Relaxed structures: Pnma SrZrO3(010) on Pnma SrSnO3(010)

1 cell of SrZrO3(010) on 1 of SrSnO3(010), with [001] along [001]; the film is strained by −1.1% and −1.8% in the plane and +1.1% along its normal. The learned potential PET-MAD placed the film on the substrate, for up to three pairs of terminations. DFT then relaxed up to 6 Å on each side of the interface, with the rest of the substrate held and the rest of the film rigid, and the same atoms of each slab alone.

The interface (60 O, 10 Sn, 20 Sr and 10 Zr atoms), relaxed in r2SCAN+rVV10:
100
Lattice="5.7181 0 0 0 5.7189 0 0 0 53.76" pbc="T T F"
O 0.296 0.087 7.376
O 2.564 2.946 7.377
Sr 0.093 2.667 7.552
Sr 2.773 5.524 7.552
O 4.036 1.17 9.176
O 4.541 4.031 9.173
Sn 2.87 2.846 9.39
Sn 5.71 5.705 9.389
O 1.186 1.665 9.669
O 1.673 4.523 9.667
Sr 2.837 0.162 11.447
O 3.232 2.777 11.419
Sr 0.024 3.024 11.447
O 5.347 5.635 11.419
O 1.242 1.615 13.158
O 1.617 4.475 13.158
Sn 0 0 13.441
Sn 2.859 2.859 13.441
O 4.101 1.244 13.723
O 4.476 4.103 13.723
O 0.38 0.071 15.461
Sr 5.689 2.712 15.461
O 2.479 2.93 15.461
Sr 2.888 5.571 15.461
O 4.101 1.244 17.199
O 4.476 4.103 17.199
Sn 0 0 17.481
Sn 2.859 2.859 17.481
O 1.242 1.615 17.763
O 1.617 4.475 17.763
Sr 2.83 0.148 19.501
O 3.24 2.789 19.501
Sr 0.029 3.007 19.501
O 5.338 5.648 19.501
O 1.244 1.615 21.229
O 1.615 4.474 21.229
Sn 0.001 0.001 21.517
Sn 2.858 2.86 21.517
O 4.103 1.247 21.799
O 4.474 4.106 21.799
O 0.391 0.079 23.529
Sr 5.687 2.709 23.527
O 2.468 2.938 23.529
Sr 2.89 5.569 23.527
O 4.103 1.249 25.251
O 4.473 4.108 25.251
Sn 5.715 0.003 25.543
Sn 2.862 2.862 25.543
O 1.247 1.612 25.839
O 1.611 4.472 25.839
Sr 2.832 0.165 27.543
Sr 0.025 3.024 27.543
O 3.229 2.792 27.56
O 5.348 5.651 27.56
O 1.162 1.716 29.348
O 1.698 4.576 29.349
Zr 0.005 0.013 29.629
Zr 2.853 2.873 29.629
O 4.034 1.192 29.919
O 4.545 4.051 29.918
O 0.392 0.111 31.693
Sr 5.689 2.704 31.69
O 2.466 2.971 31.694
Sr 2.887 5.564 31.69
O 4.042 1.202 33.457
O 4.532 4.062 33.455
Zr 0 0.016 33.761
Zr 2.859 2.876 33.762
O 1.183 1.69 34.066
O 1.674 4.55 34.068
Sr 2.825 0.191 35.834
O 3.253 2.768 35.835
Sr 0.034 3.05 35.835
O 5.324 5.627 35.835
O 1.187 1.689 37.602
O 1.676 4.55 37.604
Zr 0 0.016 37.908
Zr 2.859 2.876 37.908
O 4.046 1.204 38.217
O 4.535 4.061 38.214
O 0.394 0.124 39.981
Sr 5.685 2.701 39.982
O 2.465 2.984 39.982
Sr 2.893 5.561 39.981
O 4.042 1.202 41.749
O 4.532 4.062 41.748
Zr 0.003 0.011 42.04
Zr 2.855 2.87 42.042
O 1.175 1.701 42.357
O 1.682 4.56 42.361
O 3.257 2.8 44.117
O 5.322 5.664 44.116
Sr 2.795 0.156 44.209
Sr 0.066 3.016 44.21
O 1.295 1.567 45.86
O 1.568 4.427 45.861
Zr 5.649 0.041 46.09
Zr 2.929 2.899 46.091
O 4.067 1.225 46.392
O 4.514 4.084 46.384

The strained slab of Pnma SrZrO3(010) alone (30 O, 10 Sr and 10 Zr atoms), relaxed in r2SCAN+rVV10:
50
Lattice="5.7181 0 0 0 5.7189 0 0 0 32" pbc="T T F"
O 3.177 2.739 6.582
O 5.398 5.597 6.581
Sr 2.967 0.207 6.712
Sr 5.609 3.069 6.713
O 1.097 1.777 8.397
O 1.758 4.636 8.395
Zr 0.015 0.028 8.613
Zr 2.841 2.887 8.613
O 3.975 1.132 8.873
O 4.598 3.992 8.873
O 0.371 0.108 10.717
Sr 5.698 2.708 10.733
O 2.485 2.968 10.717
Sr 2.876 5.568 10.733
O 4.041 1.204 12.482
O 4.531 4.063 12.481
Zr 5.717 0.018 12.787
Zr 2.857 2.878 12.788
O 1.182 1.692 13.092
O 1.673 4.552 13.094
Sr 2.823 0.193 14.86
O 3.252 2.77 14.861
Sr 0.033 3.052 14.861
O 5.323 5.629 14.86
O 1.185 1.69 16.628
O 1.675 4.552 16.629
Zr 5.717 0.018 16.933
Zr 2.858 2.878 16.934
O 4.044 1.206 17.242
O 4.534 4.063 17.24
O 0.393 0.126 19.007
Sr 5.684 2.703 19.007
O 2.464 2.985 19.007
Sr 2.891 5.563 19.006
O 4.041 1.204 20.775
O 4.531 4.063 20.773
Zr 0.001 0.012 21.065
Zr 2.853 2.872 21.067
O 1.174 1.702 21.383
O 1.68 4.561 21.386
O 3.256 2.802 23.142
O 5.321 5.665 23.142
Sr 2.793 0.158 23.234
Sr 0.064 3.018 23.235
O 1.294 1.569 24.885
O 1.566 4.429 24.887
Zr 5.648 0.043 25.115
Zr 2.928 2.901 25.116
O 4.066 1.227 25.418
O 4.513 4.086 25.409

The interface (60 O, 10 Sn, 20 Sr and 10 Zr atoms), relaxed in r2SCAN+rVV10:
100
Lattice="5.7181 0 0 0 5.7189 0 0 0 53.76" pbc="T T F"
O 1.213 1.623 7.343
O 1.645 4.479 7.357
Sn 2.814 2.834 7.595
Sn 0.049 5.696 7.598
O 4.166 1.301 7.797
O 4.414 4.16 7.797
Sr 5.685 2.729 9.52
Sr 2.895 5.586 9.52
O 0.363 0.06 9.594
O 2.499 2.912 9.592
O 4.093 1.233 11.314
O 4.484 4.094 11.31
Sn 5.715 0 11.605
Sn 2.863 2.859 11.606
O 1.242 1.615 11.881
O 1.617 4.475 11.881
Sr 2.83 0.148 13.619
O 3.24 2.789 13.619
Sr 0.029 3.007 13.619
O 5.338 5.648 13.619
O 1.242 1.615 15.357
O 1.617 4.475 15.357
Sn 0 0 15.64
Sn 2.859 2.859 15.64
O 4.101 1.244 15.922
O 4.476 4.103 15.922
O 0.38 0.071 17.66
Sr 5.689 2.712 17.66
O 2.479 2.93 17.66
Sr 2.888 5.571 17.66
O 4.101 1.244 19.398
O 4.476 4.103 19.398
Sn 0 0 19.68
Sn 2.859 2.859 19.68
O 1.242 1.615 19.962
O 1.617 4.475 19.962
Sr 2.83 0.152 21.691
O 3.248 2.783 21.693
Sr 0.029 3.013 21.691
O 5.329 5.641 21.693
O 1.244 1.614 23.415
O 1.615 4.474 23.416
Sn 0.003 0 23.708
Sn 2.855 2.86 23.708
O 4.106 1.25 24.002
O 4.471 4.109 24.002
O 0.369 0.072 25.725
Sr 5.692 2.7 25.707
O 2.489 2.93 25.725
Sr 2.884 5.559 25.707
O 4.018 1.146 27.515
O 4.557 4.005 27.514
Zr 2.864 2.85 27.795
Zr 5.712 5.71 27.795
O 1.173 1.671 28.082
O 1.685 4.531 28.082
Sr 2.832 0.163 29.853
O 3.248 2.752 29.859
Sr 0.025 3.022 29.853
O 5.328 5.61 29.859
O 1.173 1.675 31.626
O 1.685 4.534 31.626
Zr 2.856 2.848 31.93
Zr 0.001 5.707 31.929
O 4.034 1.165 32.231
O 4.541 4.024 32.232
O 0.393 0.091 33.996
Sr 5.683 2.669 33.996
O 2.464 2.951 33.996
Sr 2.891 5.529 33.995
O 4.041 1.169 35.764
O 4.531 4.029 35.762
Zr 2.857 2.844 36.069
Zr 5.717 5.702 36.068
O 1.182 1.658 36.373
O 1.673 4.517 36.375
Sr 2.823 0.159 38.141
O 3.252 2.736 38.142
Sr 0.032 3.018 38.142
O 5.323 5.595 38.142
O 1.185 1.656 39.909
O 1.675 4.518 39.911
Zr 2.858 2.844 40.215
Zr 5.717 5.703 40.215
O 4.044 1.171 40.524
O 4.533 4.029 40.521
O 0.372 0.08 42.276
Sr 5.703 2.671 42.268
O 2.486 2.94 42.276
Sr 2.873 5.53 42.268
O 3.97 1.09 44.126
O 4.603 3.95 44.123
Zr 2.844 2.85 44.391
Zr 0.013 5.711 44.389
O 1.096 1.74 44.602
O 1.758 4.598 44.604
Sr 2.967 0.169 46.295
Sr 5.611 3.034 46.295
O 3.18 2.694 46.42
O 5.393 5.552 46.418

The strained slab of Pnma SrZrO3(010) alone (30 O, 10 Sr and 10 Zr atoms), relaxed in r2SCAN+rVV10:
50
Lattice="5.7181 0 0 0 5.7189 0 0 0 32" pbc="T T F"
O 4.083 1.213 6.568
O 4.49 4.072 6.564
Zr 5.647 0.009 6.888
Zr 2.927 2.869 6.888
O 1.309 1.521 7.128
O 1.546 4.38 7.129
Sr 2.787 0.122 8.761
Sr 0.068 2.981 8.761
O 3.268 2.78 8.857
O 5.304 5.637 8.857
O 1.187 1.659 10.607
O 1.668 4.519 10.608
Zr 2.855 2.839 10.938
Zr 0 5.698 10.938
O 4.053 1.185 11.253
O 4.52 4.045 11.253
O 0.392 0.092 12.99
Sr 5.682 2.67 12.991
O 2.462 2.952 12.991
Sr 2.89 5.529 12.99
O 4.039 1.171 14.758
O 4.53 4.03 14.757
Zr 2.856 2.845 15.064
Zr 5.715 5.703 15.063
O 1.18 1.659 15.368
O 1.671 4.518 15.37
Sr 2.822 0.16 17.136
O 3.251 2.737 17.137
Sr 0.031 3.019 17.137
O 5.321 5.596 17.136
O 1.184 1.657 18.903
O 1.674 4.519 18.905
Zr 2.856 2.845 19.21
Zr 5.715 5.704 19.209
O 4.043 1.173 19.518
O 4.532 4.029 19.516
O 0.37 0.081 21.27
Sr 5.701 2.672 21.263
O 2.485 2.941 21.27
Sr 2.872 5.531 21.263
O 3.969 1.091 23.12
O 4.601 3.951 23.118
Zr 2.842 2.851 23.385
Zr 0.012 5.712 23.383
O 1.095 1.741 23.596
O 1.757 4.599 23.599
Sr 2.966 0.17 25.29
Sr 5.609 3.035 25.289
O 3.178 2.695 25.414
O 5.391 5.553 25.412

The interface (60 O, 10 Sn, 20 Sr and 10 Zr atoms), relaxed in r2SCAN+rVV10:
100
Lattice="5.7181 0 0 0 5.7189 0 0 0 53.76" pbc="T T F"
O 0.296 0.087 7.372
O 2.564 2.946 7.373
Sr 0.093 2.667 7.548
Sr 2.773 5.524 7.548
O 4.036 1.17 9.172
O 4.541 4.031 9.169
Sn 2.87 2.846 9.387
Sn 5.71 5.705 9.385
O 1.186 1.665 9.665
O 1.673 4.523 9.664
Sr 2.837 0.162 11.443
O 3.232 2.777 11.415
Sr 0.024 3.024 11.443
O 5.347 5.635 11.415
O 1.242 1.615 13.155
O 1.617 4.475 13.155
Sn 0 0 13.437
Sn 2.859 2.859 13.437
O 4.101 1.244 13.719
O 4.476 4.103 13.719
O 0.38 0.071 15.457
Sr 5.689 2.712 15.457
O 2.479 2.93 15.457
Sr 2.888 5.571 15.457
O 4.101 1.244 17.195
O 4.476 4.103 17.195
Sn 0 0 17.477
Sn 2.859 2.859 17.477
O 1.242 1.615 17.759
O 1.617 4.475 17.759
Sr 2.83 0.148 19.497
O 3.24 2.789 19.497
Sr 0.029 3.007 19.497
O 5.338 5.648 19.497
O 1.257 1.6 21.215
O 1.601 4.46 21.215
Sn 2.852 2.858 21.516
Sn 0.006 5.718 21.516
O 4.119 1.262 21.779
O 4.458 4.122 21.779
O 0.449 0.105 23.54
Sr 5.674 2.689 23.478
O 2.408 2.965 23.541
Sr 2.902 5.548 23.478
O 4.114 1.302 25.034
O 4.462 4.161 25.034
Sn 2.917 2.837 25.526
Sn 5.658 5.697 25.526
O 1.028 1.88 25.887
O 1.828 4.736 25.887
O 4.782 0.194 27.444
O 3.792 3.054 27.444
Zr 0.037 2.213 27.792
Zr 2.818 5.072 27.793
O 1.622 0.838 28.319
O 1.233 3.697 28.318
O 5.263 2.023 29.804
O 3.309 4.882 29.804
Sr 2.805 2.344 29.855
Sr 0.049 5.203 29.855
O 1.654 0.936 31.593
O 1.2 3.795 31.593
Zr 5.71 2.141 31.891
Zr 2.862 5.001 31.891
O 4.523 0.471 32.212
O 4.049 3.33 32.212
Sr 2.889 1.958 33.955
O 0.391 2.24 33.955
Sr 5.682 4.817 33.956
O 2.462 5.1 33.956
O 4.529 0.459 35.722
O 4.039 3.318 35.723
Zr 5.715 2.132 36.028
Zr 2.856 4.992 36.029
O 1.671 0.947 36.335
O 1.18 3.806 36.333
O 5.321 2.025 38.101
Sr 2.821 2.308 38.101
O 3.25 4.885 38.102
Sr 0.03 5.167 38.102
O 1.673 0.948 39.87
O 1.183 3.805 39.868
Zr 5.715 2.132 40.174
Zr 2.856 4.993 40.175
O 4.532 0.458 40.481
O 4.042 3.32 40.483
Sr 2.871 1.96 42.228
O 0.37 2.229 42.235
Sr 5.701 4.82 42.228
O 2.484 5.089 42.235
O 4.601 0.38 44.083
O 3.969 3.239 44.085
Zr 0.011 2.14 44.348
Zr 2.842 4.999 44.35
O 1.756 1.028 44.564
O 1.094 3.889 44.561
Sr 2.966 2.318 46.255
Sr 5.609 5.182 46.254
O 5.391 1.982 46.377
O 3.178 4.842 46.379
